Relaxed crystal structures

NaLiMgO2 (P3m1), relaxed in r2SCAN:
{"group": "P3m1", "cell": {"a": 3.288, "c": 5.794}, "sites": [["Na", "1a", 0, 0, 0], ["Li", "1b", "1/3", "2/3", 0.2968], ["Mg", "1c", "2/3", "1/3", 0.596], ["O", "1b", "1/3", "2/3", 0.6995], ["O", "1c", "2/3", "1/3", 0.2561]]}

Li2Co4O5 (I-4m2), relaxed in r2SCAN:
{"group": "I-4m2", "cell": {"a": 3.162, "c": 23.033}, "sites": [["Li", "2a", 0, 0, 0], ["Li", "2b", 0, 0, 0.5], ["Co", "4e", 0, 0, 0.3979], ["Co", "4e", 0, 0, 0.2005], ["O", "4f", 0, 0.5, 0.0477], ["O", "4f", 0, 0.5, 0.6512], ["O", "2c", 0, 0.5, 0.25]]}

LiMn2FeO4 (I-4), relaxed in r2SCAN:
{"group": "I-4", "cell": {"a": 4.533, "c": 9.158}, "sites": [["Mn", "2a", 0, 0, 0], ["Fe", "2b", 0, 0, 0.5], ["Mn", "2c", 0, 0.5, 0.25], ["Li", "2d", 0, 0.5, 0.75], ["O", "8g", 0.2627, 0.2591, 0.1212]]}

LiFe3O5 (P1), relaxed in r2SCAN:
{"group": "P1", "cell": {"a": 5.473, "b": 5.492, "c": 4.57, "alpha": 66.03, "beta": 65.35, "gamma": 80.5}, "sites": [["Li", "1a", 0.6, 0.2, 0.6], ["Fe", "1a", 0.2009, 0.404, 0.1878], ["Fe", "1a", 0.8062, 0.6034, 0.7757], ["Fe", "1a", 0.4194, 0.8115, 0.3827], ["O", "1a", 0.3365, 0.1128, 0.0803], ["O", "1a", 0.9021, 0.3522, 0.5831], ["O", "1a", 0.5028, 0.5246, 0.2217], ["O", "1a", 0.1224, 0.6591, 0.8164], ["O", "1a", 0.6723, 0.8825, 0.4996]]}

Li2MnFe2O5 (P1), relaxed in r2SCAN:
{"group": "P1", "cell": {"a": 5.481, "b": 5.465, "c": 4.483, "alpha": 65.83, "beta": 65.89, "gamma": 80.05}, "sites": [["Li", "1a", 0, 0, 0], ["Li", "1a", 0.6016, 0.1908, 0.6061], ["Mn", "1a", 0.1917, 0.3885, 0.2064], ["Fe", "1a", 0.8031, 0.5958, 0.7867], ["Fe", "1a", 0.4064, 0.8033, 0.3875], ["O", "1a", 0.3038, 0.0873, 0.0617], ["O", "1a", 0.8964, 0.3051, 0.6565], ["O", "1a", 0.5097, 0.5122, 0.2349], ["O", "1a", 0.1034, 0.6936, 0.8322], ["O", "1a", 0.6925, 0.8809, 0.4595]]}
